Relaxed structures from a DFT study of these cases:
- isopropoxodimethylaluminium adsorbed on a full inhibitor layer of bis(dimethylamino)dimethylsilane (bound by SiMe2(NMe2)2 → SiC6H17N2* + ½ H2; 1.9 per nm²) on bare Ru(0001)
- the reaction AlMe2(OiPr) → AlMe(OiPr)* + Me* (AlMe2(OiPr) = isopropoxodimethylaluminium) at a full inhibitor layer of bis(dimethylamino)dimethylsilane (bound by SiMe2(NMe2)2 → SiC6H17N2* + ½ H2; 1.9 per nm²) on bare Ru(0001)
- isopropoxodimethylaluminium adsorbed on a full inhibitor layer of bis(dimethylamino)dimethylsilane (bound by SiMe2(NMe2)2 → SiC6H17N2* + ½ H2; 1.9 per nm²), less one molecule per cell, on bare Ru(0001)
- the reaction AlMe2(OiPr) → AlMe(OiPr)* + Me* (AlMe2(OiPr) = isopropoxodimethylaluminium) at a full inhibitor layer of bis(dimethylamino)dimethylsilane (bound by SiMe2(NMe2)2 → SiC6H17N2* + ½ H2; 1.9 per nm²), less one molecule per cell, on bare Ru(0001)

They can include metastable forms and reference structures, such as a clean host or a free molecule. Learned potentials proposed many of the starting structures, and made any amorphous part.

A slab (AlC23H64N6ORu100Si3), relaxed in r2SCAN+rVV10 with the first 50 atoms held:
198
Lattice="13.485 0 0 -6.7425 11.6784 0 0 0 30" pbc="T T F"
Ru 0 1.557 6
Ru 2.697 1.557 6
Ru 5.394 1.557 6
Ru 8.091 1.557 6
Ru 10.788 1.557 6
Ru -1.349 3.893 6
Ru 1.348 3.893 6
Ru 4.045 3.893 6
Ru 6.742 3.893 6
Ru 9.439 3.893 6
Ru -2.697 6.229 6
Ru 0 6.229 6
Ru 2.697 6.229 6
Ru 5.394 6.229 6
Ru 8.091 6.229 6
Ru -4.046 8.564 6
Ru -1.349 8.564 6
Ru 1.348 8.564 6
Ru 4.045 8.564 6
Ru 6.742 8.564 6
Ru -5.394 10.9 6
Ru -2.697 10.9 6
Ru 0 10.9 6
Ru 2.697 10.9 6
Ru 5.394 10.9 6
Ru 1.348 0.779 8.126
Ru 4.045 0.779 8.126
Ru 6.742 0.779 8.126
Ru 9.439 0.779 8.126
Ru 12.136 0.779 8.126
Ru 0 3.114 8.126
Ru 2.697 3.114 8.126
Ru 5.394 3.114 8.126
Ru 8.091 3.114 8.126
Ru 10.788 3.114 8.126
Ru -1.349 5.45 8.126
Ru 1.348 5.45 8.126
Ru 4.045 5.45 8.126
Ru 6.742 5.45 8.126
Ru 9.439 5.45 8.126
Ru -2.697 7.786 8.126
Ru 0 7.786 8.126
Ru 2.697 7.786 8.126
Ru 5.394 7.786 8.126
Ru 8.091 7.786 8.126
Ru -4.046 10.121 8.126
Ru -1.349 10.121 8.126
Ru 1.348 10.121 8.126
Ru 4.045 10.121 8.126
Ru 6.742 10.121 8.126
Ru 2.694 1.556 10.246
Ru 5.394 1.562 10.25
Ru 8.089 1.553 10.238
Ru -1.35 8.583 10.217
Ru 6.744 8.567 10.249
Ru -5.399 10.906 10.238
Ru -0.015 10.898 10.25
Ru 2.7 10.901 10.245
Ru 5.392 10.903 10.246
Ru -0.01 1.56 10.267
Ru 10.801 1.559 10.254
Ru -1.344 3.882 10.254
Ru 1.346 3.889 10.255
Ru 4.057 3.891 10.263
Ru 6.728 3.903 10.274
Ru 9.444 3.891 10.258
Ru -2.703 6.227 10.256
Ru 0.002 6.231 10.255
Ru 2.705 6.221 10.25
Ru 5.4 6.218 10.254
Ru 8.087 6.224 10.252
Ru -4.047 8.563 10.252
Ru 1.347 8.559 10.258
Ru 4.041 8.566 10.256
Ru -2.682 10.903 10.252
Ru 6.743 0.735 12.279
Ru 1.39 0.77 12.278
Ru 4.044 0.762 12.29
Ru 9.402 0.765 12.267
Ru 2.691 3.085 12.274
Ru 8.099 3.106 12.268
Ru -1.356 5.443 12.276
Ru 1.352 5.475 12.274
Ru 9.443 5.468 12.286
Ru -2.707 7.79 12.323
Ru -0.006 7.786 12.318
Ru 2.685 7.793 12.293
Ru 5.382 7.823 12.276
Ru 8.115 7.819 12.278
Ru -4.088 10.145 12.285
Ru 1.378 10.135 12.298
Ru 4.028 10.084 12.288
Ru 6.761 10.099 12.283
Ru 12.136 0.733 12.372
Ru 0.02 3.128 12.391
Ru 5.4 3.089 12.382
Ru 10.748 3.122 12.358
Ru 4.016 5.459 12.355
Ru 6.775 5.497 12.39
Ru -1.349 10.104 12.407
C -1.406 8.684 14.064
H -0.557 7.891 14.153
H -2.36 8.006 14.162
H 7.713 3.015 14.478
C 10.515 3.09 14.506
C 3.842 5.503 14.505
H 5.505 7.542 14.516
H 1.208 9.846 14.536
N 12.085 0.58 14.639
N 5.606 3.066 14.647
H -3.334 10.649 14.558
H 9.96 0.423 14.732
H 6.94 1.448 14.745
N -0.056 3.238 14.679
H -1.16 5.064 14.66
N 6.751 5.795 14.678
H 7.253 7.849 14.686
H 4.084 10.557 14.685
H 0.668 0.1 14.754
H 9.628 2.546 14.839
H 0.601 5.243 14.78
H 4.723 1.172 14.878
H 1.989 3.462 14.926
H 10.431 4.108 14.9
H 2.962 4.963 14.861
H 8.798 6.208 14.919
H 3.715 6.531 14.867
H 6.316 10.412 14.882
H 1.459 1.791 15.004
H 3.602 2.528 15.041
C 6.91 2.507 15.024
C 6.428 7.202 15.011
C -0.252 4.638 15.109
C 4.107 11.579 15.097
Si 11.992 2.289 15.19
H 8.376 4.527 15.236
Si 5.361 4.771 15.191
C 6.461 11.459 15.18
C 4.601 2.184 15.282
C 1.204 2.805 15.299
H 1.14 7.651 15.323
C 8.04 5.547 15.36
H 0.327 11.161 15.36
C 0.993 10.315 15.512
C -3.553 10.677 15.632
H -4.397 9.996 15.838
H 2.854 0.018 15.865
Si -1.373 9.041 15.916
H 1.937 10.644 15.946
H 7.104 2.588 16.104
H 6.294 7.333 16.094
H -0.327 4.706 16.205
H 4.064 11.497 16.191
C 1.138 8.055 16.342
H 6.501 11.506 16.277
H 4.741 2.142 16.371
H 1.171 2.887 16.395
H 7.958 5.769 16.433
H -1.503 6.585 16.428
N 0.353 9.325 16.418
N -2.37 10.358 16.408
H 2.169 8.273 16.623
H -3.009 7.434 16.753
C -1.92 7.506 16.835
H 0.73 7.321 17.035
H 4.338 8.438 16.985
C 12.028 2.242 17.071
C 5.387 4.715 17.072
H 11.195 1.643 17.447
H 4.454 4.281 17.439
H 6.202 0.5 17.451
H -0.54 1.832 17.501
H -1.591 3.248 17.478
H 6.21 4.141 17.506
H 5.439 5.729 17.477
H 5.236 9.812 17.645
C -2.666 10.493 17.829
H 7.844 0.97 17.898
H -1.67 7.554 17.898
C 4.686 8.904 17.911
H -3.53 9.877 18.124
O 2.615 10.088 18.126
H -2.902 11.537 18.062
C 7 0.329 18.179
Al 0.868 10.133 18.268
H 5.378 8.218 18.407
H -1.817 10.205 18.446
C 3.511 9.252 18.817
H 6.636 0.692 19.146
H 3.013 8.309 19.102
H 0.487 7.828 19.432
C 0.226 8.87 19.648
H 4.489 10.874 19.833
H -0.847 8.886 19.859
C 3.988 9.938 20.09
H 0.72 9.107 20.598
H 4.684 9.31 20.652
H 3.14 10.174 20.735

A slab (AlC23H64N6ORu100Si3), relaxed in r2SCAN+rVV10 with the first 50 atoms held:
198
Lattice="13.485 0 0 -6.7425 11.6784 0 0 0 30" pbc="T T F"
Ru 0 1.557 6
Ru 2.697 1.557 6
Ru 5.394 1.557 6
Ru 8.091 1.557 6
Ru 10.788 1.557 6
Ru -1.349 3.893 6
Ru 1.348 3.893 6
Ru 4.045 3.893 6
Ru 6.742 3.893 6
Ru 9.439 3.893 6
Ru -2.697 6.229 6
Ru 0 6.229 6
Ru 2.697 6.229 6
Ru 5.394 6.229 6
Ru 8.091 6.229 6
Ru -4.046 8.564 6
Ru -1.349 8.564 6
Ru 1.348 8.564 6
Ru 4.045 8.564 6
Ru 6.742 8.564 6
Ru -5.394 10.9 6
Ru -2.697 10.9 6
Ru 0 10.9 6
Ru 2.697 10.9 6
Ru 5.394 10.9 6
Ru 1.348 0.779 8.126
Ru 4.045 0.779 8.126
Ru 6.742 0.779 8.126
Ru 9.439 0.779 8.126
Ru 12.136 0.779 8.126
Ru 0 3.114 8.126
Ru 2.697 3.114 8.126
Ru 5.394 3.114 8.126
Ru 8.091 3.114 8.126
Ru 10.788 3.114 8.126
Ru -1.349 5.45 8.126
Ru 1.348 5.45 8.126
Ru 4.045 5.45 8.126
Ru 6.742 5.45 8.126
Ru 9.439 5.45 8.126
Ru -2.697 7.786 8.126
Ru 0 7.786 8.126
Ru 2.697 7.786 8.126
Ru 5.394 7.786 8.126
Ru 8.091 7.786 8.126
Ru -4.046 10.121 8.126
Ru -1.349 10.121 8.126
Ru 1.348 10.121 8.126
Ru 4.045 10.121 8.126
Ru 6.742 10.121 8.126
Ru 2.694 1.556 10.247
Ru 5.394 1.562 10.25
Ru 8.088 1.554 10.239
Ru -1.351 8.585 10.218
Ru -5.397 10.905 10.243
Ru -0.015 10.897 10.246
Ru 2.7 10.899 10.241
Ru 5.393 10.902 10.246
Ru -0.01 1.558 10.265
Ru 10.801 1.56 10.252
Ru -1.346 3.881 10.254
Ru 1.346 3.889 10.253
Ru 4.057 3.893 10.265
Ru 6.728 3.905 10.273
Ru 9.444 3.891 10.26
Ru -2.702 6.228 10.257
Ru 0.001 6.23 10.254
Ru 2.705 6.221 10.251
Ru 5.398 6.217 10.255
Ru 8.087 6.226 10.253
Ru -4.046 8.564 10.255
Ru 1.348 8.56 10.255
Ru 4.042 8.566 10.258
Ru 6.745 8.569 10.251
Ru -2.681 10.904 10.255
Ru 6.74 0.731 12.274
Ru 1.387 0.762 12.28
Ru 4.044 0.763 12.293
Ru 9.402 0.764 12.265
Ru 2.696 3.083 12.274
Ru 8.098 3.109 12.269
Ru -1.354 5.444 12.276
Ru 1.349 5.474 12.275
Ru 9.442 5.47 12.287
Ru -2.705 7.788 12.33
Ru -0.005 7.787 12.316
Ru 2.684 7.797 12.292
Ru 5.383 7.823 12.28
Ru 8.119 7.821 12.278
Ru -4.087 10.148 12.292
Ru 1.382 10.133 12.287
Ru 4.021 10.084 12.284
Ru 6.762 10.104 12.286
Ru 12.129 0.733 12.374
Ru 0.02 3.121 12.38
Ru 5.4 3.09 12.382
Ru 10.749 3.128 12.359
Ru 4.012 5.455 12.356
Ru 6.774 5.502 12.389
Ru -1.338 10.103 12.415
H -0.539 7.854 14.135
C -1.363 8.681 14.065
H -2.337 8.039 14.178
H 7.743 3.182 14.437
C 10.551 3.162 14.508
C 3.817 5.452 14.51
H 5.398 7.52 14.459
N 12.001 0.587 14.649
H 9.865 0.55 14.659
H 7.085 1.549 14.653
N 5.647 3.083 14.656
N -0.013 3.177 14.655
H -1.028 5.051 14.708
N 6.717 5.834 14.691
H 7.131 7.907 14.676
H 3.905 10.639 14.678
H -3.199 10.712 14.671
H 0.662 10.91 14.701
H 4.788 1.173 14.841
H 2.05 3.279 14.826
H 2.966 4.855 14.845
H 0.738 5.153 14.775
H 1.378 8.584 14.832
H 0.551 0.01 14.89
H 1.433 1.644 14.917
H 9.644 2.667 14.865
H 10.514 4.192 14.878
H 8.739 6.346 14.944
H 3.628 6.464 14.887
H 6.134 10.37 14.861
C 6.99 2.591 14.976
C 6.324 7.232 14.986
C -0.129 4.576 15.119
C 3.97 11.667 15.07
Si 11.997 2.303 15.191
H 3.685 2.502 15.197
C 1.24 2.668 15.229
Si 5.357 4.776 15.208
C 6.303 11.393 15.226
C 4.705 2.156 15.32
H 8.396 4.656 15.299
C 8.009 5.662 15.395
H -4.48 10.008 15.679
C -3.549 10.598 15.704
C 0.544 10.985 15.793
C 1.443 8.749 15.915
Si -1.282 8.975 15.933
H -0.325 11.601 16.014
H 7.213 2.649 16.053
H 6.141 7.38 16.061
H 2.398 9.22 16.139
H -3.8 11.598 16.085
H -0.168 4.622 16.215
H 1.436 11.453 16.217
H 3.877 11.618 16.165
H 1.249 2.744 16.326
H -2.239 6.761 16.337
H 6.258 11.385 16.324
H 4.937 2.054 16.389
H 1.4 7.791 16.434
N 0.349 9.643 16.395
H 7.904 5.904 16.46
N -2.537 9.976 16.528
H -0.495 6.705 16.591
C -1.388 7.305 16.759
C 12.034 2.271 17.071
C 5.392 4.717 17.088
H 4.659 9.219 17.106
H 11.139 1.768 17.448
H -0.587 1.77 17.514
H -1.481 3.29 17.466
H 6.213 4.136 17.516
H 4.459 4.289 17.463
H 5.455 5.728 17.498
H 3.646 7.898 17.716
H -1.532 7.377 17.836
C -2.988 9.823 17.903
C 4.306 8.717 18.013
H -3.834 9.123 17.978
O 2.505 10.316 18.219
H 5.595 0.126 18.285
H -3.317 10.79 18.299
Al 0.785 10.025 18.387
H 7.169 0.885 18.509
H 5.17 8.289 18.529
H 4.964 11.322 18.534
H -2.188 9.467 18.55
C 6.559 0.02 18.792
C 3.577 9.718 18.906
H 0.802 7.479 19.013
C 4.532 10.799 19.392
C 0.432 8.406 19.464
H -0.617 8.236 19.723
H 3.205 9.169 19.787
H 6.363 0.118 19.865
H 5.347 10.377 19.985
H 3.999 11.531 20
H 0.958 8.508 20.421

A slab (AlC23H64N6ORu100Si3), relaxed in r2SCAN+rVV10 with the first 50 atoms held:
198
Lattice="13.485 0 0 -6.7425 11.6784 0 0 0 30" pbc="T T F"
Ru 0 1.557 6
Ru 2.697 1.557 6
Ru 5.394 1.557 6
Ru 8.091 1.557 6
Ru 10.788 1.557 6
Ru -1.349 3.893 6
Ru 1.348 3.893 6
Ru 4.045 3.893 6
Ru 6.742 3.893 6
Ru 9.439 3.893 6
Ru -2.697 6.229 6
Ru 0 6.229 6
Ru 2.697 6.229 6
Ru 5.394 6.229 6
Ru 8.091 6.229 6
Ru -4.046 8.564 6
Ru -1.349 8.564 6
Ru 1.348 8.564 6
Ru 4.045 8.564 6
Ru 6.742 8.564 6
Ru -5.394 10.9 6
Ru -2.697 10.9 6
Ru 0 10.9 6
Ru 2.697 10.9 6
Ru 5.394 10.9 6
Ru 1.348 0.779 8.126
Ru 4.045 0.779 8.126
Ru 6.742 0.779 8.126
Ru 9.439 0.779 8.126
Ru 12.136 0.779 8.126
Ru 0 3.114 8.126
Ru 2.697 3.114 8.126
Ru 5.394 3.114 8.126
Ru 8.091 3.114 8.126
Ru 10.788 3.114 8.126
Ru -1.349 5.45 8.126
Ru 1.348 5.45 8.126
Ru 4.045 5.45 8.126
Ru 6.742 5.45 8.126
Ru 9.439 5.45 8.126
Ru -2.697 7.786 8.126
Ru 0 7.786 8.126
Ru 2.697 7.786 8.126
Ru 5.394 7.786 8.126
Ru 8.091 7.786 8.126
Ru -4.046 10.121 8.126
Ru -1.349 10.121 8.126
Ru 1.348 10.121 8.126
Ru 4.045 10.121 8.126
Ru 6.742 10.121 8.126
Ru 2.689 1.555 10.233
Ru 8.092 1.555 10.239
Ru 10.802 1.563 10.245
Ru 1.347 3.891 10.248
Ru -2.708 6.227 10.246
Ru -0.005 6.222 10.247
Ru 5.402 6.22 10.246
Ru -1.359 8.573 10.236
Ru 6.748 8.573 10.238
Ru -5.401 10.9 10.244
Ru 2.699 10.888 10.236
Ru -0.005 1.564 10.272
Ru 5.398 1.559 10.255
Ru -1.34 3.875 10.257
Ru 4.063 3.894 10.252
Ru 6.733 3.902 10.268
Ru 9.444 3.891 10.254
Ru 2.705 6.223 10.252
Ru 8.09 6.23 10.254
Ru -4.057 8.565 10.262
Ru 1.356 8.563 10.268
Ru 4.039 8.567 10.254
Ru -2.693 10.89 10.265
Ru 0.024 10.886 10.261
Ru 5.392 10.904 10.255
Ru 1.353 0.791 12.27
Ru 4.05 0.791 12.261
Ru 6.751 0.775 12.266
Ru 9.412 0.778 12.261
Ru 2.693 3.083 12.26
Ru 8.102 3.126 12.269
Ru 10.744 3.139 12.333
Ru -1.344 5.439 12.259
Ru 4.004 5.448 12.328
Ru 1.342 5.473 12.269
Ru 9.422 5.459 12.287
Ru 0.005 7.768 12.273
Ru 2.699 7.789 12.296
Ru 5.395 7.814 12.283
Ru 8.074 7.794 12.303
Ru 4.033 10.077 12.279
Ru 6.73 10.109 12.29
Ru -1.306 10.167 12.301
Ru 12.124 0.758 12.358
Ru 0.03 3.121 12.406
Ru 5.399 3.084 12.373
Ru 6.756 5.488 12.394
Ru -2.639 7.756 12.382
Ru 1.351 10.078 12.415
Ru -4.056 10.189 12.399
H -0.805 7.63 14.3
Al -4.021 8.569 14.299
H 2.831 0.019 14.362
H 9.721 0.753 14.425
C 3.654 5.319 14.446
H -0.618 10.167 14.388
C 0.509 10.227 14.424
C 10.472 3.321 14.458
H 5.235 7.38 14.457
C -1.899 7.705 14.455
N 11.857 0.695 14.592
H 7.608 2.878 14.582
N 5.499 2.987 14.643
H 3.696 10.797 14.557
N -0.075 3.172 14.737
H 2.818 4.652 14.675
H -1 5.082 14.739
N 6.55 5.713 14.697
C -3.876 10.656 14.693
H 0.708 11.285 14.655
H 4.611 1.099 14.776
H 6.781 1.346 14.812
H 3.473 2.443 14.832
H 9.54 2.875 14.817
H 10.473 4.359 14.813
H 6.944 7.787 14.798
H 5.957 10.464 14.841
C 10.52 0.155 14.905
H 1.44 1.7 14.873
H 0.757 5.099 14.865
H 3.395 6.287 14.886
H 0.362 0.112 15.001
H 8.6 6.05 15.039
H -2.174 6.8 15.004
H 1.254 7.133 15.045
C 6.135 7.098 15.029
C 6.768 2.403 15.091
C 4.446 2.106 15.174
Si 11.863 2.395 15.166
C -0.143 4.575 15.188
Si 5.186 4.671 15.175
H -1.945 8.535 15.184
H -2.933 10.546 15.244
C 6.094 11.479 15.239
C 1.079 2.567 15.427
H 8.074 4.41 15.408
H 3.528 8.546 15.432
H -4.705 10.542 15.399
H 1.881 3.3 15.467
C 7.792 5.452 15.455
O -4.427 8.098 15.909
H 10.322 0.157 15.981
C 0.939 7.493 16.03
H 5.896 7.199 16.098
Si 0.905 9.363 16.052
H 6.9 2.478 16.181
H -0.046 7.076 16.239
H -0.913 11.601 16.22
H 4.471 2.056 16.273
H -0.213 4.647 16.283
H 5.954 11.453 16.329
C 3.6 8.966 16.441
H 0.842 2.283 16.46
H 7.668 5.749 16.502
H 4.53 9.546 16.482
N 2.456 9.8 16.725
H 1.642 7.099 16.769
C 11.751 2.328 17.051
C 5.146 4.623 17.061
H 3.709 8.131 17.156
C -3.992 8.435 17.199
H -3.212 9.214 17.151
N -0.327 9.847 17.188
C -0.931 11.158 17.212
H 10.756 1.972 17.332
H -2.515 6.857 17.321
H 4.233 4.128 17.4
H -1.643 3.336 17.464
H 5.995 4.115 17.525
H 5.115 5.639 17.463
H -5.597 9.853 17.495
H -1.981 11.099 17.534
H 12.48 1.694 17.561
H 6.318 0.175 17.906
H 9.359 6.401 17.904
C -3.389 7.208 17.875
C -5.169 8.982 17.997
C 2.595 10.519 17.969
H 3.506 11.137 17.965
H 7.537 8.219 18.074
H 1.745 11.182 18.132
H 0.038 8.207 18.451
C -0.393 9.209 18.488
H -1.436 9.115 18.814
H 2.675 9.849 18.841
H -3.081 7.428 18.899
H -4.867 9.275 19.006
H 0.141 9.779 19.265

A slab (AlC23H64N6ORu100Si3), relaxed in r2SCAN+rVV10 with the first 50 atoms held:
198
Lattice="13.485 0 0 -6.7425 11.6784 0 0 0 30" pbc="T T F"
Ru 0 1.557 6
Ru 2.697 1.557 6
Ru 5.394 1.557 6
Ru 8.091 1.557 6
Ru 10.788 1.557 6
Ru -1.349 3.893 6
Ru 1.348 3.893 6
Ru 4.045 3.893 6
Ru 6.742 3.893 6
Ru 9.439 3.893 6
Ru -2.697 6.229 6
Ru 0 6.229 6
Ru 2.697 6.229 6
Ru 5.394 6.229 6
Ru 8.091 6.229 6
Ru -4.046 8.564 6
Ru -1.349 8.564 6
Ru 1.348 8.564 6
Ru 4.045 8.564 6
Ru 6.742 8.564 6
Ru -5.394 10.9 6
Ru -2.697 10.9 6
Ru 0 10.9 6
Ru 2.697 10.9 6
Ru 5.394 10.9 6
Ru 1.348 0.779 8.126
Ru 4.045 0.779 8.126
Ru 6.742 0.779 8.126
Ru 9.439 0.779 8.126
Ru 12.136 0.779 8.126
Ru 0 3.114 8.126
Ru 2.697 3.114 8.126
Ru 5.394 3.114 8.126
Ru 8.091 3.114 8.126
Ru 10.788 3.114 8.126
Ru -1.349 5.45 8.126
Ru 1.348 5.45 8.126
Ru 4.045 5.45 8.126
Ru 6.742 5.45 8.126
Ru 9.439 5.45 8.126
Ru -2.697 7.786 8.126
Ru 0 7.786 8.126
Ru 2.697 7.786 8.126
Ru 5.394 7.786 8.126
Ru 8.091 7.786 8.126
Ru -4.046 10.121 8.126
Ru -1.349 10.121 8.126
Ru 1.348 10.121 8.126
Ru 4.045 10.121 8.126
Ru 6.742 10.121 8.126
Ru 2.688 1.556 10.231
Ru 8.094 1.556 10.235
Ru 10.802 1.562 10.248
Ru -2.71 6.226 10.242
Ru 0.003 6.221 10.246
Ru 5.404 6.22 10.249
Ru -1.355 8.574 10.22
Ru 6.748 8.572 10.239
Ru -5.4 10.902 10.243
Ru 2.694 10.889 10.241
Ru -0.003 1.564 10.271
Ru 5.398 1.56 10.254
Ru -1.341 3.872 10.253
Ru 1.346 3.891 10.251
Ru 4.063 3.893 10.254
Ru 6.731 3.901 10.271
Ru 9.444 3.892 10.253
Ru 2.705 6.223 10.253
Ru 8.091 6.227 10.254
Ru -4.059 8.563 10.259
Ru 1.36 8.563 10.267
Ru 4.036 8.565 10.259
Ru -2.695 10.892 10.26
Ru 0.024 10.883 10.265
Ru 5.393 10.902 10.256
Ru 1.362 0.794 12.271
Ru 4.052 0.784 12.261
Ru 6.747 0.766 12.267
Ru 9.413 0.78 12.258
Ru 2.687 3.086 12.261
Ru 8.105 3.125 12.269
Ru 10.742 3.133 12.335
Ru -1.347 5.43 12.254
Ru 1.352 5.463 12.268
Ru 4.011 5.451 12.336
Ru 9.429 5.464 12.291
Ru -0.015 7.776 12.294
Ru 2.706 7.788 12.3
Ru 5.395 7.814 12.282
Ru 8.073 7.791 12.305
Ru 4.038 10.077 12.283
Ru 6.729 10.101 12.289
Ru -1.335 10.176 12.279
Ru 12.132 0.755 12.353
Ru 0.029 3.12 12.404
Ru 5.394 3.079 12.372
Ru 6.763 5.485 12.4
Ru -2.611 7.759 12.373
Ru 1.366 10.095 12.43
Ru -4.053 10.184 12.402
H -0.346 7.74 14.146
C -1.493 7.832 14.21
Al -4.022 8.516 14.277
H -4.013 11.605 14.415
H 9.797 0.655 14.469
C 10.452 3.255 14.461
C 3.705 5.361 14.46
H 5.351 7.398 14.536
C 0.813 10.319 14.549
H -0.297 10.4 14.528
N 11.926 0.68 14.588
H 7.588 2.768 14.578
N 5.482 2.958 14.636
H 3.827 10.728 14.585
H 4.525 1.098 14.747
N -0.094 3.216 14.725
H 2.823 4.773 14.721
H -1.121 5.068 14.675
N 6.595 5.671 14.718
C -3.912 10.569 14.745
H 6.698 1.267 14.787
H 3.438 2.485 14.835
H 9.537 2.764 14.807
H 10.408 4.285 14.831
H 0.64 5.19 14.794
H -1.562 8.734 14.834
H 6.087 10.477 14.829
H 1.146 11.343 14.776
C 10.621 0.089 14.935
H 0.461 0.158 14.916
H 3.531 6.356 14.88
H -1.727 6.985 14.859
H 7.064 7.721 14.869
H 1.443 1.782 14.962
C 6.728 2.322 15.078
C -0.232 4.626 15.134
H 8.652 5.968 15.071
C 6.232 7.056 15.099
H 1.506 7.162 15.099
C 4.4 2.106 15.161
Si 11.876 2.378 15.164
Si 5.211 4.648 15.183
C 6.213 11.502 15.205
H -2.961 10.502 15.289
C 1.079 2.687 15.443
H 1.869 3.432 15.404
H 8.106 4.315 15.352
C 7.837 5.357 15.456
H -4.729 10.4 15.457
H 3.753 8.47 15.695
O -4.065 7.904 15.883
H 10.451 0.079 16.016
C 1.157 7.518 16.073
Si 1.145 9.392 16.149
H 6.859 2.377 16.169
H -0.305 4.729 16.226
H 0.151 7.127 16.23
H 6.013 7.131 16.174
H 4.435 2.037 16.258
H -0.842 11.529 16.269
H 6.125 11.487 16.301
H 0.86 2.493 16.501
H 7.72 5.598 16.519
C 3.826 8.956 16.671
H 4.746 9.557 16.663
H 1.81 7.09 16.838
H -2.326 6.213 16.892
H -2.464 8.701 16.914
N 2.667 9.779 16.912
C 11.785 2.315 17.049
C 5.164 4.572 17.067
C -3.37 8.096 17.089
H 10.786 1.982 17.342
N -0.114 9.844 17.268
C -0.834 11.094 17.266
H 4.228 4.109 17.393
H 3.959 8.172 17.437
H -1.581 3.321 17.46
H 5.987 4.016 17.524
H 5.175 5.579 17.491
H 12.506 1.666 17.55
C -2.93 6.741 17.633
H -1.878 10.943 17.576
H -4.539 9.811 17.705
H 9.68 6.125 17.858
H 6.341 0.161 17.958
C -4.261 8.826 18.086
C 2.786 10.587 18.099
H 3.681 11.228 18.058
H 8.309 8.25 18.25
H 1.917 11.236 18.214
H -2.339 6.851 18.546
H 0.377 8.255 18.552
C -0.154 9.208 18.569
H -1.191 9.01 18.871
H -3.758 8.959 19.047
H 2.878 9.981 19.016
H 0.298 9.832 19.356
